Relaxed structures from a DFT study of these cases:
- Sn on In's site with added H near the interface of amorphous Al2O3 on amorphous In3GaZn2O8
- Sn on In's site near the interface of amorphous Al2O3 on amorphous In3GaZn2O8

They can include metastable forms and reference structures, such as a clean host or a free molecule. Learned potentials proposed many of the starting structures, and made any amorphous part.

A periodic cell (Al52Ga10In29O158SnZn20, net moment 1 μB), relaxed in r2SCAN:
270
Lattice="11 0 0 0 11 0 0 0 26.1985" pbc="T T T"
O 7.549 9.484 0.232
O 0.344 10.071 0.196
In 8.229 3.533 0.414
In 2.559 3.743 0.647
O 5.535 7.165 0.605
Zn 3.615 0.338 0.778
Zn 6.97 0.253 0.819
O 9.229 5.196 0.995
Ga 5.727 5.276 1.045
O 5.978 3.193 1.144
In 3.462 7.456 1.104
In 9.402 9.111 1.081
O 1.312 7.734 1.153
O 3.852 5.22 1.413
In 0.099 6.021 1.43
Zn 0.045 2.42 1.63
O 9.177 2.245 1.706
O 3.273 9.671 1.73
O 3.288 2.037 1.906
Zn 1.337 9.722 1.959
O 1.035 3.981 2.268
O 5.85 0.12 2.409
O 9.443 7.496 2.404
O 0.858 0.789 2.559
O 8.849 10.535 2.554
O 6.527 5.632 2.742
Zn 8.459 5.737 2.709
In 5.329 2.124 2.791
O 3.932 7.257 3.165
Zn 4.115 5.187 3.422
Ga 10.316 0.096 3.514
Ga 2.335 1.541 3.468
Zn 8.865 2.736 3.534
O 0.563 6.508 3.614
O 0.234 9.44 3.625
In 4.277 9.453 3.569
O 7.158 1.974 3.935
O 9.434 4.514 4.008
Ga 10.189 7.734 4.117
In 7.256 10.704 4.136
O 4.699 3.522 4.204
O 6.153 8.923 4.191
O 3.549 0.372 4.264
In 0.637 4.43 4.324
Zn 2.305 7.119 4.293
O 10.046 1.517 4.604
In 6.405 6.886 4.567
O 2.643 5.286 4.825
O 1.766 2.575 4.885
O 8.534 7.129 5.007
O 2.938 8.719 5.214
Zn 1.171 9.493 5.369
In 6.306 2.877 5.626
O 8.846 10.173 5.552
O 6.837 4.993 5.681
O 10.842 8.098 5.898
Zn 4.295 0.5 6.042
O 6.332 0.496 5.972
In 8.943 5.005 6.059
In 3.142 3.885 6.19
O 0.087 4.833 6.32
O 5.155 6.935 6.273
In 9.145 1.053 6.465
Zn 1.175 1.577 6.514
O 4.51 2.367 6.623
O 8.129 2.959 6.755
In 8.868 8.42 6.826
O 1.223 10.646 6.864
Zn 0.37 6.563 7.072
In 3.859 8.249 7.113
Zn 5.853 5.478 7.318
O 10.622 1.901 7.553
O 4.299 10.3 7.624
O 2.106 2.842 7.73
O 9.342 6.447 7.663
O 1.759 7.757 7.879
O 7.149 8.777 7.966
In 6.413 10.78 7.988
O 4.167 4.702 8.077
Ga 0.91 9.472 8.216
O 8.329 0.566 8.38
In 3.976 2.538 8.705
O 10.151 9.173 8.809
In 7.764 2.772 8.853
O 6.815 4.836 8.941
O 5.922 1.686 8.952
In 0.37 3.027 9.079
O 4.35 8.007 9.22
Zn 8.643 5.598 9.258
O 9.444 3.853 9.706
Zn 2.249 7.49 9.811
In 6.525 8.104 9.827
O 1.781 9.66 9.848
In 3.915 10.101 9.839
O 3.229 1.081 10.011
In 4.813 5.212 10.042
In 9.259 0.063 10.153
Ga 10.136 8.05 10.345
O 10.812 1.38 10.435
O 1.814 3.733 10.397
O 8.482 7.191 10.443
O 6.033 10.115 10.351
O 0.507 6.901 10.642
Zn 1.457 0.45 10.663
O 4.617 3.26 10.744
O 7.94 1.679 10.884
Zn 5.956 1.741 10.96
O 3.174 6.287 11.043
O 5.985 6.52 11.198
O 9.838 9.507 11.54
Ga 2.97 2.751 11.563
In 9.275 2.925 11.828
In 1.405 5.302 11.848
O 3.711 9.481 11.978
Zn 7.825 6.375 12.152
O 2.104 1.276 12.334
In 4.418 7.433 12.315
O 10.855 3.98 12.464
Zn 5.573 10.299 12.474
O 7.995 4.534 12.637
O 5.357 1.167 12.705
O 2.882 4.078 12.859
O 6.144 8.51 12.905
O 10.02 1.386 13.33
Ga 9.923 8.997 13.31
Ga 0.84 1.436 13.615
O 8.597 7.649 13.566
In 2.458 9.488 13.632
O 0.603 8.389 13.754
O 0.888 5.662 14.042
O 3.322 7.517 14.016
Ga 5.903 2.002 14.213
Al 10.972 4.2 14.187
O 5.675 3.855 14.25
Al 7.516 4.18 14.291
Zn 3.839 4.442 14.38
O 7.702 2.392 14.506
Sn 7.112 8.573 14.632
O 1.313 10.944 14.592
O 6.467 10.445 14.744
O 0.952 2.864 14.766
O 9.39 9.92 14.843
Al 0.755 7.095 14.958
O 9.473 4.441 15.112
In 9.167 1.084 15.242
O 7.294 5.678 15.359
O 3.084 9.393 15.716
Al 3.608 7.639 15.841
O 4.062 5.789 15.895
O 10.195 7.252 15.872
O 5.663 7.7 15.884
O 5.272 1.547 15.951
Al 8.983 5.942 15.969
O 1.914 6.893 16.246
O 3.033 3.535 16.282
Al 9.781 8.963 16.32
Al 1.841 10.528 16.274
Al 6.199 0.075 16.357
Al 5.777 5.839 16.381
Al 1.245 2.639 16.527
O 8.043 8.478 16.569
O 10.415 2.052 16.729
Al 2.379 5.196 16.695
O 7.885 0.382 16.844
O 2.092 1.145 16.883
O 0.296 9.725 16.939
Al 4.553 2.86 16.959
O 0.662 4.329 17.032
O 5.743 4.181 17.22
Al 9.791 3.598 17.369
O 5.506 9.835 17.4
Al 6.518 8.268 17.513
O 8.888 5.181 17.564
O 8.05 2.892 17.818
O 3.879 7.756 17.848
O 6.602 6.433 17.949
Al 7.267 4.451 18.119
O 2.595 10.261 18.217
Al 4.088 9.412 18.349
Al 7.934 1.249 18.376
O 2.561 5.313 18.448
O 4.213 2.045 18.462
Al 2.548 1.145 18.722
Al 0.84 9.642 18.681
O 1.441 2.597 18.791
Al 2.714 6.977 18.94
Al 1.11 4.394 19.084
O 6.465 0.626 19.154
O 10.207 3.518 19.171
O 1.332 8.02 19.155
O 6.836 8.564 19.248
O 10.147 9.12 19.267
O 9.333 0.915 19.398
O 0.043 5.783 19.433
Al 10.891 1.878 19.53
O 0.795 0.236 19.552
Al 7.205 6.824 19.698
O 7.485 4.776 19.863
Al 9.435 5.064 19.935
Al 10.661 7.463 19.904
Al 5.074 1.574 19.977
O 8.919 6.836 20.02
O 4.524 9.385 20.134
Al 6.369 10.018 20.296
Al 9.471 10.375 20.275
O 3.343 0.91 20.407
O 3.418 6.812 20.546
O 1.822 4.34 20.897
O 5.914 6.422 20.866
O 5.914 2.861 20.967
O 7.96 10.24 21.073
O 0.434 1.932 21.268
Al 6.115 4.664 21.323
Al 4.81 7.793 21.306
O 5.558 0.394 21.378
Al 0.947 0.22 21.473
O 2.063 9.846 21.534
Al 3.78 10.508 21.486
O 9.826 4.664 21.618
Al 2.926 5.526 21.64
O 0.134 7.459 21.618
O 10.407 10.426 21.742
O 6.153 8.816 21.959
Al 1.354 3.126 22.093
O 4.344 4.597 22.192
Al 6.501 1.698 22.316
Al 1.681 8.184 22.391
Al 0.089 5.784 22.522
O 3.605 8.302 22.584
O 8.161 2.314 22.689
Al 7.532 9.603 22.664
O 7.164 4.88 22.823
O 1.867 6.329 22.8
O 2.747 2.441 23.002
Al 8.806 4.129 22.972
O 0.614 4.073 23.335
O 3.964 10.937 23.291
O 1.01 0.443 23.426
Al 10.425 10.016 23.439
Al 4.126 3.428 23.513
O 8.952 8.919 23.473
O 6.992 0.102 23.556
O 5.569 2.415 23.681
O 9.777 5.905 23.752
Al 2.64 0.888 23.885
O 0.722 8.826 23.857
O 4.965 6.438 24.053
Al 6.515 5.772 24.233
Al 4.107 7.908 24.215
Al 8.556 1.556 24.271
Al 9.204 7.394 24.421
Al 5.388 10.805 24.355
O 9.822 0.344 24.565
O 9.326 3.375 24.599
O 7.51 7.128 24.839
O 5.349 9.1 24.814
Al 0.054 3.858 24.973
O 3.984 3.399 25.293
O 2.778 8.04 25.342
Al 0.523 0.613 25.369
O 2.34 0.63 25.559
O 7.446 1.797 25.647
Al 5.664 2.59 25.588
O 6.56 4.613 25.568
Al 0.987 8.411 25.624
O 5.168 0.774 25.823
O 10.23 7.779 25.79
Al 6.513 8.224 25.834
O 0.441 2.337 25.861
O 1.005 4.964 25.965

A periodic cell (Al52Ga10In29O158SnZn20, charge +1), relaxed in r2SCAN:
270
Lattice="11 0 0 0 11 0 0 0 26.1985" pbc="T T T"
O 7.54 9.475 0.247
O 0.336 10.066 0.208
In 8.241 3.518 0.402
In 2.554 3.742 0.644
O 5.541 7.158 0.623
Zn 6.938 0.239 0.813
Zn 3.602 0.334 0.775
O 9.225 5.183 1.012
Ga 5.728 5.268 1.05
In 3.467 7.45 1.106
In 9.396 9.11 1.081
O 5.976 3.192 1.154
O 1.317 7.73 1.164
O 3.851 5.213 1.423
In 0.09 6.027 1.421
Zn 0.047 2.424 1.625
O 9.18 2.237 1.713
O 3.271 9.67 1.738
O 3.291 2.033 1.914
Zn 1.336 9.716 1.958
O 1.037 3.979 2.276
O 5.845 0.11 2.43
O 9.438 7.494 2.411
O 0.859 0.791 2.562
O 8.848 10.522 2.572
Zn 8.453 5.731 2.713
In 5.328 2.121 2.793
O 6.521 5.627 2.761
O 3.94 7.256 3.172
Zn 4.109 5.178 3.421
Ga 10.321 0.101 3.504
Ga 2.334 1.54 3.469
Zn 8.865 2.733 3.532
O 0.562 6.51 3.623
O 0.235 9.442 3.632
In 4.282 9.457 3.565
O 7.157 1.971 3.939
O 9.431 4.509 4.018
Ga 10.187 7.737 4.118
In 7.26 10.7 4.14
O 4.693 3.515 4.216
O 6.145 8.926 4.224
O 3.538 0.367 4.277
In 0.635 4.434 4.323
Zn 2.307 7.118 4.282
O 10.04 1.507 4.611
In 6.398 6.884 4.566
O 2.644 5.287 4.835
O 1.761 2.573 4.886
O 8.528 7.128 5.014
O 2.938 8.714 5.217
Zn 1.172 9.492 5.368
In 6.308 2.874 5.627
O 8.832 10.167 5.572
O 6.837 4.989 5.687
O 10.835 8.102 5.903
Zn 4.3 0.498 6.042
O 6.337 0.498 5.98
In 8.942 5.007 6.059
In 3.143 3.868 6.177
O 0.085 4.834 6.322
O 5.159 6.93 6.28
In 9.139 1.049 6.467
Zn 1.164 1.577 6.509
O 4.515 2.363 6.63
O 8.124 2.956 6.761
In 8.863 8.414 6.827
O 1.222 10.647 6.862
Zn 0.373 6.565 7.061
In 3.863 8.25 7.104
Zn 5.846 5.464 7.317
O 10.615 1.907 7.551
O 4.305 10.294 7.62
O 2.106 2.835 7.725
O 9.339 6.445 7.667
O 1.762 7.759 7.869
O 7.15 8.77 7.971
In 6.414 10.774 7.991
O 4.163 4.7 8.08
Ga 0.914 9.473 8.211
O 8.331 0.553 8.382
In 3.972 2.535 8.705
O 10.155 9.178 8.804
O 5.926 1.686 8.947
In 7.763 2.768 8.855
O 6.812 4.833 8.94
In 0.372 3.021 9.081
O 4.353 8.008 9.208
Zn 8.641 5.591 9.259
O 9.439 3.846 9.698
Zn 2.243 7.494 9.8
In 6.52 8.107 9.827
O 1.789 9.65 9.842
In 3.925 10.09 9.843
O 3.246 1.062 9.997
In 4.806 5.202 10.043
In 9.276 0.07 10.145
Ga 10.127 8.053 10.336
O 6.039 10.117 10.337
O 10.837 1.363 10.415
O 1.823 3.739 10.383
O 8.471 7.198 10.428
O 0.494 6.901 10.618
Zn 1.483 0.449 10.658
O 4.614 3.251 10.739
Zn 5.949 1.703 10.947
O 7.945 1.668 10.873
O 3.167 6.293 11.025
O 5.971 6.527 11.173
O 9.817 9.512 11.522
Ga 2.97 2.771 11.572
In 9.25 2.928 11.836
In 1.397 5.31 11.833
O 3.716 9.484 11.981
Zn 7.818 6.391 12.145
O 2.109 1.293 12.325
In 4.408 7.427 12.312
O 10.857 3.967 12.426
Zn 5.561 10.294 12.548
O 7.964 4.542 12.588
O 5.356 1.169 12.697
O 2.888 4.107 12.849
O 6.143 8.486 12.893
O 10.014 1.379 13.308
Ga 9.914 9.017 13.302
O 8.595 7.663 13.542
Ga 0.833 1.44 13.601
In 2.452 9.487 13.632
O 0.594 8.398 13.726
O 0.862 5.679 13.995
O 3.312 7.514 14.007
Al 10.959 4.21 14.15
Ga 5.895 2.036 14.194
O 5.674 3.882 14.229
Al 7.527 4.205 14.264
Zn 3.831 4.456 14.386
O 7.7 2.406 14.461
Sn 7.102 8.546 14.631
O 1.311 10.952 14.579
O 0.939 2.878 14.74
O 6.442 10.419 14.717
O 9.384 9.93 14.834
Al 0.742 7.1 14.933
O 9.436 4.476 15.012
In 9.15 1.093 15.226
O 7.282 5.712 15.327
O 3.07 9.392 15.705
O 10.182 7.258 15.848
Al 3.595 7.637 15.842
O 5.261 1.552 15.921
O 4.053 5.794 15.899
Al 8.979 5.938 15.94
O 5.649 7.704 15.881
O 1.897 6.885 16.222
Al 6.177 0.07 16.329
O 3.024 3.539 16.266
Al 9.773 8.967 16.312
Al 1.832 10.533 16.272
Al 5.773 5.841 16.373
Al 1.227 2.645 16.502
O 8.031 8.486 16.557
O 10.396 2.063 16.699
Al 2.363 5.196 16.696
O 7.86 0.391 16.819
O 2.072 1.154 16.875
Al 4.546 2.861 16.945
O 0.287 9.726 16.932
O 0.646 4.324 17.023
O 5.747 4.177 17.197
Al 9.782 3.579 17.407
O 5.494 9.838 17.389
O 8.877 5.158 17.519
Al 6.51 8.272 17.511
O 8.043 2.881 17.833
O 3.863 7.76 17.842
O 6.6 6.433 17.94
Al 7.262 4.445 18.112
O 2.586 10.265 18.202
Al 4.079 9.416 18.349
Al 7.922 1.232 18.37
O 4.21 2.043 18.447
O 2.549 5.314 18.446
Al 2.54 1.148 18.715
Al 0.831 9.638 18.676
O 1.428 2.594 18.801
Al 2.71 6.976 18.944
Al 1.11 4.389 19.099
O 6.458 0.615 19.157
O 10.195 3.509 19.191
O 1.327 8.017 19.153
O 6.829 8.563 19.245
O 10.14 9.112 19.262
O 9.329 0.9 19.386
O 0.032 5.773 19.438
Al 10.886 1.868 19.547
O 0.79 0.227 19.558
Al 7.201 6.821 19.694
O 7.484 4.777 19.856
Al 10.658 7.457 19.906
Al 5.069 1.572 19.969
Al 9.428 5.061 19.96
O 8.915 6.832 20.022
O 4.518 9.384 20.133
Al 6.365 10.015 20.299
Al 9.467 10.364 20.274
O 3.344 0.908 20.395
O 3.415 6.806 20.547
O 1.822 4.334 20.902
O 5.911 6.421 20.866
O 5.906 2.864 20.961
O 7.956 10.234 21.076
O 0.429 1.922 21.28
Al 6.107 4.665 21.326
Al 4.805 7.792 21.305
O 5.554 0.395 21.383
Al 0.94 0.209 21.478
O 2.066 9.844 21.544
Al 3.779 10.512 21.484
O 9.819 4.658 21.636
Al 2.923 5.523 21.647
O 0.134 7.451 21.62
O 10.401 10.412 21.743
O 6.146 8.817 21.962
Al 1.355 3.118 22.097
O 4.342 4.596 22.202
Al 6.489 1.705 22.307
Al 1.68 8.177 22.396
Al 0.089 5.778 22.536
O 3.603 8.287 22.589
O 8.151 2.302 22.691
Al 7.532 9.593 22.666
O 7.16 4.871 22.827
O 1.866 6.324 22.809
O 2.745 2.428 23.005
Al 8.796 4.103 22.978
O 0.619 4.066 23.34
O 3.963 10.93 23.296
O 1 0.432 23.436
Al 10.422 10.005 23.442
Al 4.12 3.421 23.517
O 8.949 8.908 23.481
O 7.004 0.096 23.572
O 5.565 2.408 23.686
O 9.792 5.898 23.776
Al 2.634 0.875 23.887
O 0.718 8.815 23.865
O 4.966 6.431 24.08
Al 6.516 5.763 24.24
Al 4.105 7.901 24.219
Al 8.521 1.509 24.265
Al 9.208 7.385 24.431
Al 5.387 10.799 24.357
O 9.812 0.329 24.573
O 9.319 3.364 24.603
O 5.348 9.094 24.821
O 7.513 7.116 24.851
Al 0.046 3.857 24.971
O 3.982 3.393 25.3
Al 0.512 0.609 25.368
O 2.779 8.039 25.352
O 2.331 0.622 25.563
Al 5.662 2.589 25.593
O 6.561 4.601 25.576
Al 0.987 8.406 25.629
O 7.436 1.786 25.657
O 5.165 0.765 25.833
O 10.23 7.77 25.808
Al 6.511 8.212 25.836
O 0.44 2.336 25.864
O 0.998 4.959 25.973

A periodic cell (Al52Ga10In29O158SnZn20, charge +1), relaxed in HSE06:
270
Lattice="11 0 0 0 11 0 0 0 26.1985" pbc="T T T"
O 7.542 9.467 0.247
O 0.337 10.058 0.206
In 8.254 3.524 0.397
O 5.535 7.177 0.608
In 2.588 3.749 0.655
Zn 6.932 0.227 0.8
Zn 3.61 0.336 0.772
O 9.252 5.169 1.024
Ga 5.745 5.296 1.045
O 6.001 3.197 1.139
In 3.471 7.461 1.098
O 1.32 7.708 1.142
In 9.387 9.091 1.077
O 3.874 5.218 1.42
In 0.11 6.007 1.418
Zn 0.066 2.423 1.61
O 9.195 2.257 1.71
O 3.275 9.668 1.746
O 3.306 2.033 1.921
Zn 1.338 9.708 1.95
O 1.058 3.978 2.279
O 5.858 0.131 2.43
O 9.461 7.492 2.405
O 0.87 0.797 2.567
O 8.861 10.499 2.578
Zn 8.473 5.728 2.717
In 5.364 2.133 2.77
O 6.534 5.664 2.753
O 3.922 7.258 3.156
Zn 4.115 5.162 3.42
Ga 10.334 0.095 3.487
Ga 2.35 1.537 3.475
Zn 8.88 2.711 3.538
O 0.568 6.5 3.618
O 0.25 9.443 3.635
In 4.261 9.439 3.578
O 7.166 1.963 3.949
O 9.44 4.495 4.024
Ga 10.202 7.736 4.109
In 7.257 10.7 4.141
O 4.722 3.495 4.19
O 6.133 8.933 4.201
O 3.504 0.329 4.295
In 0.644 4.433 4.317
Zn 2.316 7.093 4.287
O 10.038 1.471 4.618
In 6.419 6.9 4.567
O 2.663 5.262 4.844
O 1.767 2.572 4.888
O 8.531 7.136 5
O 2.934 8.688 5.232
Zn 1.179 9.488 5.383
In 6.306 2.878 5.614
O 8.79 10.174 5.608
O 6.847 4.988 5.681
O 10.82 8.107 5.897
Zn 4.314 0.503 6.038
O 6.333 0.502 5.979
In 8.946 4.992 6.049
In 3.117 3.86 6.208
O 0.085 4.854 6.296
O 5.189 6.948 6.276
In 9.139 1.051 6.477
Zn 1.151 1.583 6.521
O 4.516 2.378 6.624
O 8.102 2.946 6.764
In 8.854 8.406 6.815
O 1.18 10.649 6.876
Zn 0.353 6.577 7.057
In 3.874 8.24 7.101
Zn 5.848 5.457 7.306
O 10.592 1.987 7.517
O 9.316 6.433 7.648
O 4.336 10.274 7.609
O 2.112 2.821 7.752
O 1.758 7.76 7.865
O 7.173 8.787 7.988
In 6.434 10.78 7.975
O 4.165 4.693 8.078
Ga 0.908 9.467 8.223
O 8.341 0.561 8.402
In 3.989 2.517 8.702
O 10.159 9.168 8.82
In 7.768 2.769 8.854
O 6.801 4.83 8.943
O 5.942 1.684 8.957
In 0.358 3.003 9.1
O 4.37 7.994 9.184
Zn 8.63 5.588 9.255
O 9.428 3.837 9.711
Zn 2.211 7.503 9.804
In 6.514 8.099 9.813
O 1.809 9.634 9.835
In 3.938 10.063 9.82
O 3.285 1.023 9.961
In 4.785 5.215 10.031
In 9.277 0.087 10.168
O 10.876 1.315 10.366
O 1.777 3.775 10.392
O 8.454 7.192 10.434
Ga 10.1 8.064 10.35
O 6.028 10.083 10.357
O 0.467 6.918 10.642
Zn 1.539 0.452 10.656
O 4.58 3.265 10.725
O 7.96 1.685 10.887
Zn 5.941 1.721 10.955
O 3.151 6.306 11.013
O 5.943 6.538 11.162
O 9.784 9.519 11.537
Ga 2.939 2.852 11.582
In 1.361 5.341 11.842
In 9.217 2.961 11.872
O 3.691 9.472 11.986
Zn 7.785 6.415 12.163
O 2.114 1.359 12.308
In 4.383 7.425 12.308
O 10.842 3.968 12.441
Zn 5.554 10.274 12.501
O 7.953 4.564 12.626
O 5.402 1.152 12.705
O 2.885 4.181 12.85
O 6.101 8.467 12.936
O 10.034 1.407 13.326
Ga 9.902 9.031 13.32
Ga 0.855 1.461 13.605
O 8.566 7.701 13.563
O 0.584 8.414 13.75
In 2.457 9.462 13.653
O 0.815 5.703 13.978
O 3.313 7.505 14.017
Ga 5.916 2.007 14.213
Al 10.954 4.214 14.163
O 5.674 3.852 14.251
Al 7.515 4.199 14.293
Zn 3.837 4.436 14.407
O 7.715 2.405 14.467
O 1.365 10.971 14.566
O 0.959 2.898 14.748
Sn 7.074 8.553 14.652
O 6.463 10.424 14.747
O 9.413 9.961 14.849
Al 0.731 7.104 14.944
O 9.441 4.473 15.043
In 9.165 1.107 15.235
O 7.282 5.699 15.354
O 3.063 9.377 15.718
O 5.283 1.548 15.942
O 4.061 5.793 15.919
O 10.174 7.264 15.857
Al 3.588 7.624 15.853
O 5.655 7.698 15.9
Al 8.979 5.939 15.956
O 1.895 6.863 16.217
O 3.043 3.539 16.275
Al 9.774 8.978 16.311
Al 1.839 10.537 16.272
Al 6.202 0.071 16.358
Al 5.776 5.842 16.398
Al 1.233 2.649 16.513
O 8.031 8.501 16.555
O 10.405 2.077 16.696
Al 2.376 5.191 16.715
O 7.881 0.408 16.832
O 2.074 1.156 16.881
O 0.296 9.728 16.932
Al 4.564 2.86 16.957
O 0.664 4.324 17.036
O 5.757 4.179 17.219
Al 9.796 3.588 17.412
O 5.505 9.833 17.401
O 8.893 5.166 17.538
Al 6.52 8.271 17.522
O 8.06 2.894 17.845
O 3.858 7.759 17.847
O 6.613 6.434 17.951
Al 7.277 4.454 18.123
O 2.594 10.271 18.203
Al 4.082 9.414 18.347
Al 7.937 1.246 18.38
O 4.217 2.044 18.455
O 2.553 5.317 18.46
Al 2.55 1.15 18.718
Al 0.839 9.642 18.675
O 1.438 2.594 18.805
Al 2.711 6.978 18.954
Al 1.113 4.39 19.104
O 6.47 0.625 19.154
O 10.215 3.516 19.195
O 1.333 8.023 19.157
O 6.831 8.557 19.252
O 10.152 9.117 19.262
O 9.346 0.911 19.389
O 0.044 5.779 19.444
O 0.799 0.228 19.561
Al 10.902 1.872 19.551
Al 7.21 6.819 19.705
O 7.493 4.787 19.865
Al 10.667 7.463 19.908
Al 5.08 1.573 19.973
Al 9.439 5.07 19.957
O 8.926 6.836 20.02
O 4.524 9.388 20.13
Al 6.37 10.017 20.297
Al 9.483 10.373 20.269
O 3.356 0.908 20.395
O 3.427 6.807 20.551
O 1.831 4.339 20.909
O 5.922 6.423 20.878
O 5.913 2.869 20.968
O 7.968 10.239 21.061
O 0.45 1.923 21.281
Al 6.116 4.668 21.338
Al 4.815 7.798 21.304
O 5.567 0.402 21.378
Al 0.951 0.21 21.477
O 2.076 9.848 21.547
Al 3.789 10.514 21.479
O 9.829 4.664 21.632
O 0.143 7.456 21.62
Al 2.932 5.528 21.652
O 10.411 10.42 21.74
O 6.153 8.832 21.95
Al 1.363 3.124 22.099
O 4.347 4.598 22.216
Al 6.503 1.711 22.31
Al 1.686 8.18 22.393
Al 0.095 5.783 22.526
O 3.609 8.291 22.584
O 8.16 2.321 22.697
Al 7.539 9.609 22.651
O 7.167 4.878 22.836
O 1.869 6.329 22.805
O 2.746 2.437 23.019
Al 8.813 4.133 22.987
O 0.62 4.073 23.337
O 3.971 10.941 23.284
O 1.008 0.431 23.431
Al 10.426 10.008 23.434
Al 4.13 3.417 23.523
O 8.951 8.918 23.465
O 7.008 0.106 23.555
O 5.571 2.404 23.688
O 9.782 5.908 23.754
Al 2.638 0.874 23.881
O 0.72 8.818 23.86
O 4.978 6.452 24.08
Al 6.523 5.777 24.241
Al 4.11 7.915 24.216
Al 8.544 1.534 24.261
Al 5.396 10.815 24.338
Al 9.211 7.397 24.412
O 9.819 0.333 24.56
O 9.336 3.373 24.605
O 7.519 7.133 24.837
O 5.353 9.112 24.807
Al 0.071 3.831 24.97
O 4 3.391 25.305
Al 0.522 0.593 25.356
O 2.786 8.048 25.35
O 2.339 0.605 25.553
O 7.451 1.798 25.646
Al 5.677 2.584 25.59
O 6.584 4.635 25.59
Al 0.986 8.407 25.623
O 5.179 0.764 25.826
O 10.227 7.781 25.791
Al 6.509 8.221 25.817
O 0.445 2.311 25.853
O 1.018 4.922 25.981
